Relaxed structures from a DFT study of Co substituting for Si at the coincidence interface of B20 CoSi(001) with Ta-terminated WC-type TaN(0001)

They can include metastable forms and reference structures, such as a clean host or a free molecule. Learned potentials proposed many of the starting structures, and made any amorphous part.

A slab (Co81N63Si79Ta84, net moment 8 μB), relaxed in r2SCAN with the first 74 atoms held:
307
Lattice="8.7644 0 0 -4.3822 17.5288 0 0 0 33.45" pbc="T T F"
N 7.292 2.448 13.733
N 1.429 2.474 13.706
N 4.379 2.505 13.719
N -0.018 4.941 13.67
N 2.913 4.954 13.697
N 5.825 4.983 13.695
N -1.473 7.415 13.727
N 1.437 7.44 13.696
N 0.001 9.927 13.716
N 5.828 0.007 13.765
N 4.38 7.473 13.751
N 2.921 9.933 13.775
N 5.842 9.959 13.778
N -1.463 12.439 13.833
N 1.44 12.474 13.785
N 0.008 15.025 13.794
N -1.473 17.503 13.765
N 4.363 17.49 13.776
N 4.381 12.469 13.867
N -2.93 14.991 13.857
N 2.909 14.967 13.851
Ta 2.89 1.722 15.095
Ta 7.297 4.138 15.067
Ta 2.886 6.648 15.109
Ta -1.422 9.074 15.103
Ta 0.023 1.628 15.238
Ta 1.437 4.118 15.25
Ta 4.364 4.226 15.189
Ta 0.008 6.552 15.202
Ta 2.894 11.606 15.223
Ta -1.439 14.159 15.224
Ta -0.01 16.723 15.237
Ta 2.881 16.682 15.194
Ta 5.803 1.726 15.277
Ta 5.821 6.644 15.283
Ta 1.441 9.048 15.258
Ta 4.381 9.159 15.267
Ta 0.008 11.543 15.253
Ta 1.414 14.095 15.29
Ta 5.857 11.592 15.386
Ta 4.412 14.145 15.418
Ta -2.922 16.674 15.365
Co 3.571 2.941 17.19
Co 7.95 3.071 17.195
Co 3.635 7.631 17.232
Co -0.873 7.708 17.216
Si 7.155 0.812 17.318
Si 2.756 5.24 17.264
Si 7.116 5.425 17.272
Si 2.671 0.666 17.35
Si 2.774 9.882 17.358
Si -1.777 9.964 17.398
Co 3.743 12.031 17.443
Co -0.918 12.128 17.419
Co -0.904 16.055 17.429
Co 3.705 16.214 17.409
Si 2.769 14.113 17.507
Si 1.381 12.011 17.594
Si -1.949 14.087 17.613
Si 1.373 16.198 17.593
Si 1.377 7.549 17.685
Si 1.378 2.992 17.815
Si 5.741 3.105 17.772
Co 0.522 5.383 17.993
Co 4.878 5.384 18.036
Si 5.742 7.591 17.963
Co 0.504 9.844 18.002
Co 4.888 0.867 18.053
Co 0.491 0.895 18.177
Co 0.541 14.1 18.211
Si -3.023 16.18 18.212
Co 4.858 9.792 18.264
Si 5.747 11.91 18.281
Co 4.791 14.097 18.467
Ta -0.011 1.605 6.521
Ta 2.911 1.606 6.519
Ta 5.832 1.606 6.52
Ta 1.45 4.12 6.5
Ta 4.372 4.12 6.501
Ta 7.293 4.12 6.5
Ta -0.01 6.638 6.503
Ta 2.912 6.638 6.505
Ta 5.832 6.638 6.506
Ta -1.471 9.15 6.527
Ta 1.452 9.15 6.526
Ta 4.373 9.15 6.531
Ta -0.01 16.633 6.549
Ta -0.009 11.65 6.553
Ta 2.914 11.65 6.557
Ta 5.833 11.65 6.559
Ta -1.471 14.141 6.567
Ta 1.452 14.141 6.565
Ta 4.373 14.141 6.571
Ta -2.932 16.632 6.553
Ta 2.912 16.632 6.551
N 1.449 2.449 7.983
N 4.372 2.449 7.983
N 7.293 2.448 7.983
N -0.011 4.961 7.968
N 2.911 4.962 7.969
N 5.832 4.962 7.97
N -1.471 7.473 7.981
N 1.451 7.473 7.98
N 4.373 7.474 7.984
N -0.009 9.979 8.008
N 2.914 9.98 8.012
N 5.833 9.98 8.014
N -1.471 12.477 8.037
N 1.453 12.477 8.035
N 4.374 12.478 8.042
N -2.932 14.971 8.042
N -0.01 14.971 8.037
N 2.914 14.971 8.04
N -1.472 17.47 8.013
N 1.451 17.47 8.013
N 4.372 17.469 8.015
Ta -0.011 1.618 9.41
Ta 2.91 1.619 9.406
Ta 5.832 1.619 9.409
Ta 1.45 4.126 9.386
Ta 4.371 4.127 9.386
Ta 7.293 4.126 9.384
Ta -0.01 6.635 9.389
Ta 2.912 6.636 9.391
Ta 5.832 6.636 9.394
Ta -1.47 9.142 9.415
Ta 1.452 9.142 9.416
Ta 4.373 9.143 9.423
Ta -0.009 11.644 9.446
Ta -2.932 16.642 9.449
Ta -0.01 16.644 9.441
Ta 2.912 16.643 9.445
Ta 2.914 11.645 9.453
Ta 5.834 11.645 9.458
Ta -1.471 14.144 9.465
Ta 1.452 14.144 9.46
Ta 4.374 14.143 9.473
N 7.291 2.449 10.849
N 1.445 2.458 10.848
N 4.374 2.459 10.848
N -0.008 4.959 10.83
N 2.909 4.96 10.833
N 5.829 4.967 10.833
N -1.474 7.462 10.847
N 1.449 7.468 10.844
N 4.375 7.471 10.854
N -0.005 9.97 10.874
N 2.915 9.971 10.885
N 5.831 9.977 10.888
N -1.473 12.474 10.918
N 1.454 12.477 10.909
N 4.378 12.478 10.93
N -2.933 14.976 10.931
N -0.009 14.978 10.913
N 2.916 14.972 10.923
N -1.475 17.475 10.885
N 1.45 17.483 10.885
N 4.374 17.475 10.892
Ta -0.015 1.62 12.31
Ta 2.909 1.627 12.287
Ta 5.83 1.63 12.315
Ta 1.448 4.129 12.283
Ta 4.371 4.137 12.278
Ta 7.288 4.126 12.259
Ta -0.012 6.624 12.279
Ta 2.912 6.63 12.274
Ta 5.829 6.634 12.3
Ta -1.472 9.128 12.297
Ta 1.456 9.131 12.315
Ta 4.377 9.137 12.333
Ta -0.007 11.636 12.345
Ta 2.911 16.648 12.345
Ta -0.01 16.66 12.341
Ta 2.917 11.637 12.357
Ta 5.835 11.64 12.387
Ta -1.467 14.144 12.375
Ta 1.453 14.145 12.37
Ta 4.375 14.142 12.411
Ta -2.934 16.648 12.371
Co 2.657 4.35 19.347
Co 7.024 4.372 19.318
Si 3.541 2.191 19.441
Si 7.916 2.225 19.437
Si 3.539 6.639 19.414
Si -0.828 6.656 19.394
Co -1.706 8.827 19.432
Co 2.613 8.775 19.384
Co 2.622 17.492 19.431
Si -0.798 11.05 19.537
Co -1.689 17.504 19.521
Si 3.517 11.03 19.579
Co 2.609 13.116 19.56
Si -0.814 15.35 19.625
Si 3.49 15.408 19.645
Co -1.704 13.163 19.662
Si 0.518 4.415 20.162
Si 4.902 4.426 20.185
Si 0.511 8.828 20.212
Si 0.512 0.046 20.344
Si 4.907 0.016 20.288
Co 5.781 2.156 20.305
Co 1.399 6.555 20.294
Co 5.791 6.572 20.282
Si 4.91 8.81 20.31
Co 1.408 2.175 20.363
Co 1.401 10.924 20.432
Si 0.521 13.178 20.378
Co 5.798 10.945 20.452
Si 4.9 13.183 20.493
Co -2.977 15.336 20.513
Co 1.394 15.303 20.483
Co 3.629 3.114 21.59
Co 7.959 3.141 21.561
Si 2.72 5.234 21.606
Si 7.088 5.256 21.596
Co -0.76 7.482 21.569
Co 3.591 7.476 21.586
Si 2.71 0.874 21.72
Si 7.091 0.884 21.698
Si -1.644 9.618 21.707
Si 2.716 9.6 21.708
Co 3.566 11.85 21.726
Co -0.771 11.856 21.732
Co -0.768 16.268 21.732
Co 3.576 16.284 21.73
Si -1.658 14.017 21.822
Si 2.707 14.004 21.801
Co 0.474 5.31 22.446
Si 5.731 3.04 22.463
Si 1.3 3.078 22.511
Co 4.839 5.296 22.518
Si 1.357 7.444 22.462
Si 5.741 7.419 22.457
Co 0.442 0.923 22.596
Co 4.874 0.919 22.571
Co 0.468 9.658 22.576
Co 4.86 9.653 22.581
Si 1.345 11.797 22.583
Si 5.734 11.797 22.59
Si -3.053 16.209 22.59
Si 1.342 16.203 22.584
Co 4.845 14.045 22.667
Co 0.48 14.051 22.67
Co 6.988 4.371 23.739
Co 2.689 4.351 23.762
Co -1.71 8.692 23.816
Co 2.666 8.743 23.84
Co 7.036 -0.001 23.872
Si 3.566 2.222 23.897
Si 7.966 2.311 23.944
Si -0.784 6.537 23.917
Si 3.544 6.608 23.866
Co -1.724 13.116 23.927
Co 2.644 13.114 23.922
Co -1.717 17.51 23.867
Si -0.829 10.962 23.962
Si 3.549 10.96 23.965
Si -0.84 15.368 23.984
Si 3.541 15.371 23.983
Co 1.453 2.139 24.734
Co 5.811 2.179 24.724
Co 0.467 4.373 24.712
Si 4.908 4.408 24.691
Co 5.814 6.548 24.683
Co 1.428 6.612 24.68
Si 0.537 8.78 24.724
Si 4.93 8.786 24.724
Si 0.528 0.034 24.76
Si 4.906 0.053 24.763
Co 1.409 10.941 24.788
Co 5.806 10.925 24.771
Si 0.529 13.175 24.806
Si 4.911 13.167 24.796
Co -2.975 15.337 24.798
Co 1.416 15.336 24.8
Co 3.538 3.122 25.988
Co -0.84 7.498 26.006
Co 3.561 7.493 25.98
Co 7.848 3.072 26.112
Co -0.83 11.863 26.069
Co 3.552 11.866 26.066
Co -0.831 16.272 26.065
Co 3.544 16.276 26.067
Si 2.636 5.255 26.179
Si 7.072 5.26 26.241
Si 2.673 0.887 26.294
Si 7.046 0.883 26.33
Si -1.702 9.625 26.31
Si 2.685 9.624 26.295
Si -1.698 14.026 26.333
Si 2.678 14.024 26.345
Si 1.287 3.156 26.834
Co 4.847 5.321 26.794
Co 0.488 0.946 26.88
Co 4.853 0.956 26.882
Si 5.653 3.129 26.907
Co 0.481 5.37 26.913
Si 1.328 7.497 26.888
Si 5.693 7.464 26.886
Co 0.492 9.687 26.871
Co 4.877 9.672 26.878
Si 1.321 11.876 26.947
Si 5.691 11.853 26.946
Co 0.49 14.089 26.92
Co 4.875 14.085 26.914
Si -3.07 16.267 26.942
Si 1.305 16.276 26.956

A slab (Co81N63Si79Ta84, net moment 7.5 μB), relaxed in r2SCAN with the first 74 atoms held:
307
Lattice="8.7644 0 0 -4.3822 17.5288 0 0 0 33.45" pbc="T T F"
N 7.292 2.448 13.733
N 1.429 2.474 13.706
N 4.379 2.505 13.719
N -0.018 4.941 13.67
N 2.913 4.954 13.697
N 5.825 4.983 13.695
N -1.473 7.415 13.727
N 1.437 7.44 13.696
N 0.001 9.927 13.716
N 5.828 0.007 13.765
N 4.38 7.473 13.751
N 2.921 9.933 13.775
N 5.842 9.959 13.778
N -1.463 12.439 13.833
N 1.44 12.474 13.785
N 0.008 15.025 13.794
N -1.473 17.503 13.765
N 4.363 17.49 13.776
N 4.381 12.469 13.867
N -2.93 14.991 13.857
N 2.909 14.967 13.851
Ta 2.89 1.722 15.095
Ta 7.297 4.138 15.067
Ta 2.886 6.648 15.109
Ta -1.422 9.074 15.103
Ta 0.023 1.628 15.238
Ta 1.437 4.118 15.25
Ta 4.364 4.226 15.189
Ta 0.008 6.552 15.202
Ta 2.894 11.606 15.223
Ta -1.439 14.159 15.224
Ta -0.01 16.723 15.237
Ta 2.881 16.682 15.194
Ta 5.803 1.726 15.277
Ta 5.821 6.644 15.283
Ta 1.441 9.048 15.258
Ta 4.381 9.159 15.267
Ta 0.008 11.543 15.253
Ta 1.414 14.095 15.29
Ta 5.857 11.592 15.386
Ta 4.412 14.145 15.418
Ta -2.922 16.674 15.365
Co 3.571 2.941 17.19
Co 7.95 3.071 17.195
Co 3.635 7.631 17.232
Co -0.873 7.708 17.216
Si 7.155 0.812 17.318
Si 2.756 5.24 17.264
Si 7.116 5.425 17.272
Si 2.671 0.666 17.35
Si 2.774 9.882 17.358
Si -1.777 9.964 17.398
Co 3.743 12.031 17.443
Co -0.918 12.128 17.419
Co -0.904 16.055 17.429
Co 3.705 16.214 17.409
Si 2.769 14.113 17.507
Si 1.381 12.011 17.594
Si -1.949 14.087 17.613
Si 1.373 16.198 17.593
Si 1.377 7.549 17.685
Si 1.378 2.992 17.815
Si 5.741 3.105 17.772
Co 0.522 5.383 17.993
Co 4.878 5.384 18.036
Si 5.742 7.591 17.963
Co 0.504 9.844 18.002
Co 4.888 0.867 18.053
Co 0.491 0.895 18.177
Co 0.541 14.1 18.211
Si -3.023 16.18 18.212
Co 4.858 9.792 18.264
Si 5.747 11.91 18.281
Co 4.791 14.097 18.467
Ta -0.01 1.605 6.521
Ta 2.911 1.606 6.519
Ta 5.832 1.606 6.52
Ta 1.45 4.12 6.5
Ta 4.372 4.12 6.501
Ta 7.293 4.12 6.5
Ta -0.01 6.638 6.503
Ta 2.912 6.638 6.504
Ta 5.832 6.638 6.506
Ta -1.471 9.15 6.527
Ta 1.452 9.15 6.526
Ta 4.373 9.15 6.531
Ta -0.01 16.633 6.549
Ta -0.009 11.65 6.553
Ta 2.914 11.65 6.557
Ta 5.833 11.65 6.559
Ta -1.471 14.141 6.567
Ta 1.452 14.141 6.565
Ta 4.373 14.141 6.571
Ta -2.932 16.632 6.553
Ta 2.912 16.632 6.551
N 1.449 2.449 7.983
N 4.372 2.449 7.983
N 7.293 2.448 7.983
N -0.011 4.961 7.968
N 2.911 4.962 7.969
N 5.832 4.962 7.97
N -1.471 7.473 7.981
N 1.451 7.473 7.98
N 4.373 7.474 7.984
N -0.009 9.979 8.008
N 2.914 9.98 8.012
N 5.833 9.98 8.014
N -1.471 12.477 8.037
N 1.453 12.477 8.035
N 4.374 12.478 8.042
N -2.932 14.971 8.042
N -0.01 14.971 8.037
N 2.914 14.971 8.04
N -1.472 17.47 8.013
N 1.451 17.47 8.013
N 4.372 17.469 8.015
Ta -0.011 1.618 9.41
Ta 2.91 1.619 9.406
Ta 5.832 1.619 9.409
Ta 1.45 4.126 9.386
Ta 4.371 4.127 9.386
Ta 7.293 4.126 9.384
Ta -0.01 6.635 9.389
Ta 2.912 6.636 9.391
Ta 5.832 6.636 9.394
Ta -1.47 9.142 9.415
Ta 1.452 9.142 9.415
Ta 4.373 9.143 9.423
Ta -0.009 11.644 9.446
Ta -2.932 16.642 9.449
Ta -0.01 16.644 9.441
Ta 2.912 16.643 9.445
Ta 2.914 11.645 9.453
Ta 5.834 11.645 9.458
Ta -1.471 14.144 9.464
Ta 1.452 14.144 9.46
Ta 4.374 14.143 9.473
N 7.291 2.449 10.849
N 1.445 2.458 10.848
N 4.374 2.459 10.848
N -0.008 4.959 10.83
N 2.909 4.96 10.833
N 5.829 4.967 10.833
N -1.474 7.462 10.847
N 1.449 7.468 10.844
N 4.375 7.471 10.854
N -0.005 9.97 10.874
N 2.915 9.971 10.885
N 5.831 9.977 10.888
N -1.473 12.474 10.918
N 1.454 12.477 10.909
N 4.378 12.478 10.93
N -2.933 14.976 10.931
N -0.009 14.978 10.913
N 2.916 14.972 10.923
N -1.475 17.475 10.885
N 1.45 17.483 10.885
N 4.374 17.475 10.892
Ta -0.015 1.62 12.31
Ta 2.909 1.627 12.287
Ta 5.83 1.63 12.315
Ta 1.448 4.129 12.283
Ta 4.371 4.137 12.278
Ta 7.288 4.126 12.26
Ta -0.012 6.624 12.279
Ta 2.912 6.63 12.274
Ta 5.829 6.634 12.3
Ta -1.472 9.128 12.297
Ta 1.456 9.131 12.315
Ta 4.377 9.137 12.333
Ta -0.007 11.636 12.345
Ta 2.91 16.648 12.345
Ta -0.01 16.66 12.341
Ta 2.917 11.637 12.357
Ta 5.835 11.64 12.387
Ta -1.467 14.144 12.375
Ta 1.453 14.145 12.37
Ta 4.375 14.142 12.411
Ta -2.934 16.648 12.371
Co 7.027 4.38 19.323
Si 3.552 2.198 19.438
Si 7.91 2.226 19.434
Co 2.653 4.362 19.352
Si 3.531 6.638 19.423
Si -0.827 6.655 19.402
Co -1.705 8.826 19.433
Co 2.616 8.771 19.383
Co 2.62 17.488 19.428
Si -0.796 11.05 19.538
Co -1.685 17.503 19.516
Si 3.516 11.029 19.576
Co 2.608 13.116 19.561
Si -0.813 15.35 19.623
Si 3.489 15.406 19.642
Co -1.704 13.162 19.66
Si 0.513 4.419 20.175
Si 4.904 4.426 20.194
Si 0.516 8.827 20.207
Si 0.511 0.042 20.335
Si 4.907 0.023 20.289
Co 1.408 2.175 20.326
Co 5.784 2.163 20.301
Co 1.389 6.553 20.326
Co 5.798 6.569 20.289
Si 4.908 8.805 20.307
Co 1.405 10.928 20.429
Si 0.519 13.178 20.378
Co 5.792 10.945 20.452
Si 4.903 13.184 20.493
Co -2.972 15.334 20.509
Co 1.391 15.303 20.481
Co 3.61 3.115 21.581
Co 7.968 3.122 21.569
Si 2.718 5.244 21.624
Si 7.095 5.247 21.625
Co -0.761 7.498 21.584
Co 3.587 7.484 21.603
Si 2.715 0.876 21.7
Si 7.08 0.877 21.69
Si -1.645 9.629 21.698
Si 2.715 9.601 21.7
Co -0.768 11.853 21.733
Co 3.568 11.854 21.722
Co -0.772 16.268 21.729
Co 3.57 16.28 21.719
Si -1.658 14.013 21.824
Si 2.709 14.012 21.8
Si 1.333 3.051 22.449
Si 5.733 3.058 22.46
Co 0.463 5.311 22.519
Co 4.858 5.278 22.506
Si 1.33 7.449 22.529
Si 5.724 7.401 22.471
Co 0.461 0.92 22.564
Co 4.857 0.922 22.566
Co 0.488 9.67 22.57
Co 4.845 9.662 22.582
Si 1.349 11.815 22.573
Si 5.743 11.798 22.588
Si -3.055 16.212 22.581
Si 1.34 16.215 22.577
Co 4.848 14.047 22.666
Co 0.479 14.057 22.666
Co 2.646 4.346 23.758
Co 7.05 4.374 23.791
Co -1.763 8.704 23.782
Co 2.672 8.749 23.847
Co 7.035 0 23.871
Si 3.543 2.232 23.881
Si 7.923 2.241 23.886
Si -0.787 6.65 23.945
Si 3.567 6.585 23.869
Co -1.72 13.104 23.929
Co 2.648 13.131 23.923
Co -1.73 17.524 23.86
Si -0.803 10.915 24.001
Si 3.559 10.978 23.96
Si -0.846 15.376 23.977
Si 3.541 15.382 23.977
Si 0.518 0.057 24.746
Si 4.905 0.064 24.746
Co 1.407 2.2 24.71
Co 5.794 2.205 24.712
Si 0.529 4.409 24.695
Si 4.918 4.416 24.684
Co 1.465 6.494 24.694
Co 5.801 6.549 24.724
Si 4.923 8.772 24.733
Co 0.482 8.753 24.81
Co 5.807 10.926 24.774
Co 1.433 10.973 24.778
Si 0.521 13.193 24.802
Si 4.914 13.176 24.796
Co 1.412 15.349 24.792
Co -2.977 15.351 24.792
Co 3.544 3.126 25.971
Co 7.925 3.129 25.992
Co 3.545 7.471 25.985
Co -0.924 7.445 26.122
Co -0.836 11.889 26.085
Co 3.543 11.877 26.061
Co -0.835 16.297 26.052
Co 3.543 16.293 26.061
Si 2.661 9.596 26.238
Si 2.669 0.915 26.287
Si 7.052 0.915 26.291
Si 2.663 5.244 26.26
Si 7.037 5.244 26.31
Si -1.687 9.632 26.275
Si -1.702 14.05 26.329
Si 2.677 14.049 26.336
Co 0.485 5.304 26.838
Co 4.837 5.298 26.826
Si 1.296 7.488 26.833
Co 0.485 0.964 26.861
Co 4.864 0.973 26.86
Si 1.306 3.121 26.878
Si 5.682 3.123 26.881
Si 5.634 7.442 26.937
Co 0.485 9.749 26.907
Co 4.861 9.671 26.872
Si 5.684 11.861 26.944
Co 0.486 14.121 26.913
Co 4.871 14.096 26.909
Si -3.074 16.289 26.933
Si 1.306 16.301 26.94
Si 1.33 11.933 26.951

A slab (Co80N63Si80Ta84, net moment 0.7 μB), relaxed in r2SCAN with the first 74 atoms held:
307
Lattice="8.7644 0 0 -4.3822 17.5288 0 0 0 33.45" pbc="T T F"
N 7.292 2.448 13.733
N 1.429 2.474 13.706
N 4.379 2.505 13.719
N -0.018 4.941 13.67
N 2.913 4.954 13.697
N 5.825 4.983 13.695
N -1.473 7.415 13.727
N 1.437 7.44 13.696
N 0.001 9.927 13.716
N 5.828 0.007 13.765
N 4.38 7.473 13.751
N 2.921 9.933 13.775
N 5.842 9.959 13.778
N -1.463 12.439 13.833
N 1.44 12.474 13.785
N 0.008 15.025 13.794
N -1.473 17.503 13.765
N 4.363 17.49 13.776
N 4.381 12.469 13.867
N -2.93 14.991 13.857
N 2.909 14.967 13.851
Ta 2.89 1.722 15.095
Ta 7.297 4.138 15.067
Ta 2.886 6.648 15.109
Ta -1.422 9.074 15.103
Ta 0.023 1.628 15.238
Ta 1.437 4.118 15.25
Ta 4.364 4.226 15.189
Ta 0.008 6.552 15.202
Ta 2.894 11.606 15.223
Ta -1.439 14.159 15.224
Ta -0.01 16.723 15.237
Ta 2.881 16.682 15.194
Ta 5.803 1.726 15.277
Ta 5.821 6.644 15.283
Ta 1.441 9.048 15.258
Ta 4.381 9.159 15.267
Ta 0.008 11.543 15.253
Ta 1.414 14.095 15.29
Ta 5.857 11.592 15.386
Ta 4.412 14.145 15.418
Ta -2.922 16.674 15.365
Co 3.571 2.941 17.19
Co 7.95 3.071 17.195
Co 3.635 7.631 17.232
Co -0.873 7.708 17.216
Si 7.155 0.812 17.318
Si 2.756 5.24 17.264
Si 7.116 5.425 17.272
Si 2.671 0.666 17.35
Si 2.774 9.882 17.358
Si -1.777 9.964 17.398
Co 3.743 12.031 17.443
Co -0.918 12.128 17.419
Co -0.904 16.055 17.429
Co 3.705 16.214 17.409
Si 2.769 14.113 17.507
Si 1.381 12.011 17.594
Si -1.949 14.087 17.613
Si 1.373 16.198 17.593
Si 1.377 7.549 17.685
Si 1.378 2.992 17.815
Si 5.741 3.105 17.772
Co 0.522 5.383 17.993
Co 4.878 5.384 18.036
Si 5.742 7.591 17.963
Co 0.504 9.844 18.002
Co 4.888 0.867 18.053
Co 0.491 0.895 18.177
Co 0.541 14.1 18.211
Si -3.023 16.18 18.212
Co 4.858 9.792 18.264
Si 5.747 11.91 18.281
Co 4.791 14.097 18.467
Ta -0.011 1.605 6.521
Ta 2.911 1.606 6.519
Ta 5.832 1.606 6.52
Ta 1.45 4.12 6.5
Ta 4.372 4.12 6.501
Ta 7.293 4.12 6.5
Ta -0.01 6.638 6.503
Ta 2.912 6.639 6.505
Ta 5.832 6.639 6.506
Ta 1.452 9.15 6.526
Ta -1.471 9.15 6.527
Ta 4.373 9.15 6.531
Ta -0.01 16.633 6.549
Ta 5.833 11.65 6.559
Ta -0.009 11.65 6.553
Ta 2.914 11.65 6.557
Ta -1.471 14.141 6.567
Ta 1.452 14.142 6.565
Ta 4.373 14.141 6.571
Ta -2.932 16.632 6.553
Ta 2.912 16.632 6.551
N 1.449 2.449 7.983
N 4.372 2.449 7.983
N 7.293 2.448 7.983
N -0.011 4.961 7.968
N 2.911 4.962 7.969
N 5.832 4.963 7.97
N -1.471 7.473 7.981
N 1.451 7.473 7.98
N 4.373 7.474 7.984
N -0.009 9.979 8.008
N 2.914 9.98 8.012
N 5.833 9.98 8.014
N -1.471 12.477 8.037
N 1.453 12.477 8.035
N 4.374 12.478 8.041
N -2.932 14.971 8.042
N -0.01 14.971 8.037
N 2.914 14.971 8.04
N -1.472 17.47 8.013
N 1.451 17.47 8.013
N 4.372 17.469 8.015
Ta -0.011 1.618 9.41
Ta 2.91 1.619 9.406
Ta 5.832 1.619 9.409
Ta 1.45 4.126 9.386
Ta 4.371 4.127 9.386
Ta 7.293 4.126 9.384
Ta -0.01 6.635 9.389
Ta 2.912 6.636 9.391
Ta 5.832 6.636 9.394
Ta -1.47 9.142 9.415
Ta 1.452 9.142 9.416
Ta 4.373 9.143 9.423
Ta -0.009 11.644 9.446
Ta -2.932 16.642 9.449
Ta -0.01 16.644 9.441
Ta 2.912 16.643 9.445
Ta 2.914 11.645 9.453
Ta 5.834 11.645 9.458
Ta -1.471 14.144 9.464
Ta 1.452 14.144 9.46
Ta 4.374 14.143 9.473
N 7.291 2.449 10.849
N 1.445 2.458 10.848
N 4.374 2.459 10.848
N -0.008 4.959 10.83
N 2.909 4.96 10.833
N 5.829 4.967 10.833
N -1.474 7.462 10.847
N 1.449 7.468 10.844
N 4.375 7.471 10.854
N -0.005 9.97 10.874
N 2.915 9.971 10.885
N 5.831 9.977 10.888
N -1.473 12.474 10.918
N 1.454 12.477 10.909
N 4.378 12.478 10.93
N -2.933 14.976 10.931
N -0.009 14.978 10.913
N 2.916 14.972 10.923
N -1.475 17.476 10.885
N 1.45 17.483 10.885
N 4.374 17.475 10.892
Ta -0.015 1.62 12.31
Ta 2.909 1.627 12.287
Ta 5.83 1.631 12.315
Ta 1.448 4.129 12.283
Ta 4.371 4.137 12.278
Ta 7.288 4.126 12.259
Ta -0.012 6.624 12.279
Ta 2.912 6.63 12.274
Ta 5.829 6.634 12.3
Ta -1.472 9.128 12.297
Ta 1.456 9.131 12.315
Ta 4.377 9.137 12.333
Ta -0.007 11.636 12.345
Ta 2.91 16.648 12.345
Ta -0.01 16.66 12.341
Ta 2.917 11.637 12.357
Ta 5.835 11.64 12.387
Ta -1.467 14.144 12.375
Ta 1.453 14.145 12.37
Ta 4.375 14.142 12.411
Ta -2.934 16.648 12.371
Co 2.654 4.357 19.347
Co 7.028 4.379 19.321
Si 3.553 2.197 19.438
Si 7.912 2.226 19.433
Si 3.535 6.64 19.416
Si -0.827 6.657 19.399
Co -1.703 8.825 19.434
Co 2.612 8.777 19.385
Co 2.62 17.487 19.428
Si -0.8 11.05 19.539
Co -1.684 17.503 19.516
Si 3.517 11.028 19.581
Co 2.609 13.116 19.56
Si -0.813 15.351 19.624
Si 3.489 15.406 19.643
Co -1.705 13.165 19.66
Si 0.515 4.417 20.173
Si 4.903 4.428 20.193
Si 0.512 8.826 20.217
Si 0.512 0.044 20.337
Si 4.908 0.025 20.29
Co 1.41 2.175 20.325
Co 5.785 2.165 20.296
Co 1.396 6.552 20.296
Co 5.795 6.572 20.285
Si 4.909 8.813 20.311
Co 1.401 10.927 20.433
Si 0.52 13.179 20.376
Co 5.795 10.948 20.455
Si 4.901 13.183 20.494
Co -2.975 15.337 20.509
Co 1.391 15.303 20.483
Co 3.605 3.116 21.578
Co 7.964 3.119 21.563
Si 2.716 5.24 21.619
Si 7.094 5.246 21.612
Co -0.771 7.484 21.58
Co 3.587 7.477 21.588
Si 2.715 0.881 21.702
Si 7.08 0.88 21.69
Si -1.645 9.623 21.705
Si 2.711 9.599 21.712
Co -0.767 11.864 21.736
Co 3.562 11.852 21.728
Co -0.77 16.271 21.731
Co 3.57 16.282 21.72
Si -1.66 14.021 21.821
Si 2.707 14.009 21.801
Si 1.337 3.064 22.448
Si 5.728 3.063 22.451
Co 0.469 5.3 22.49
Co 4.853 5.295 22.5
Si 1.354 7.43 22.466
Si 5.731 7.421 22.464
Co 0.463 0.925 22.565
Co 4.856 0.926 22.567
Co 0.472 9.659 22.579
Co 4.854 9.661 22.587
Si 1.346 11.8 22.586
Si 5.734 11.804 22.59
Si -3.055 16.217 22.582
Si 1.341 16.217 22.579
Co 0.477 14.057 22.673
Co 4.845 14.052 22.666
Co 2.652 4.367 23.777
Co 7.04 4.373 23.779
Co -1.725 8.722 23.817
Co 2.657 8.729 23.846
Co 2.656 0.002 23.862
Co 7.036 0.005 23.873
Si 3.545 2.248 23.881
Si 7.924 2.247 23.881
Si -0.828 6.596 23.875
Si 3.551 6.599 23.874
Co -1.724 13.123 23.927
Co 2.643 13.125 23.923
Si -0.827 10.972 23.962
Si 3.546 10.965 23.97
Si -0.844 15.384 23.98
Si 3.543 15.385 23.979
Si 0.52 0.067 24.746
Si 4.907 0.072 24.747
Co 1.411 2.213 24.707
Co 5.794 2.216 24.71
Si 0.53 4.433 24.676
Si 4.916 4.433 24.677
Co 1.415 6.57 24.698
Co 5.798 6.574 24.701
Si 0.538 8.793 24.726
Si 4.921 8.793 24.731
Co 5.806 10.935 24.774
Co 1.409 10.95 24.792
Si 0.529 13.186 24.808
Si 4.911 13.183 24.796
Co 1.415 15.347 24.794
Co -2.975 15.359 24.795
Co 7.934 3.15 25.978
Co 3.552 3.15 25.977
Co -0.826 7.5 25.988
Co 3.559 7.495 25.993
Co -0.831 11.875 26.07
Co 3.553 11.879 26.066
Co -0.83 16.304 26.055
Co 3.544 16.301 26.061
Si 2.676 0.93 26.285
Si 7.057 0.928 26.284
Si 2.677 5.279 26.252
Si 7.059 5.279 26.251
Si -1.699 9.631 26.308
Si 2.686 9.63 26.298
Si -1.698 14.047 26.329
Si 2.679 14.042 26.342
Co 0.489 5.333 26.817
Co 4.873 5.332 26.818
Co 0.488 0.983 26.857
Co 4.871 0.986 26.858
Si 1.312 3.145 26.867
Si 5.694 3.146 26.87
Si 1.319 7.485 26.882
Si 5.699 7.485 26.889
Co 0.494 9.694 26.872
Co 4.878 9.688 26.883
Si 1.32 11.889 26.948
Si 5.69 11.874 26.947
Co 0.489 14.11 26.917
Co 4.876 14.11 26.911
Si -3.071 16.304 26.932
Si 1.308 16.301 26.941
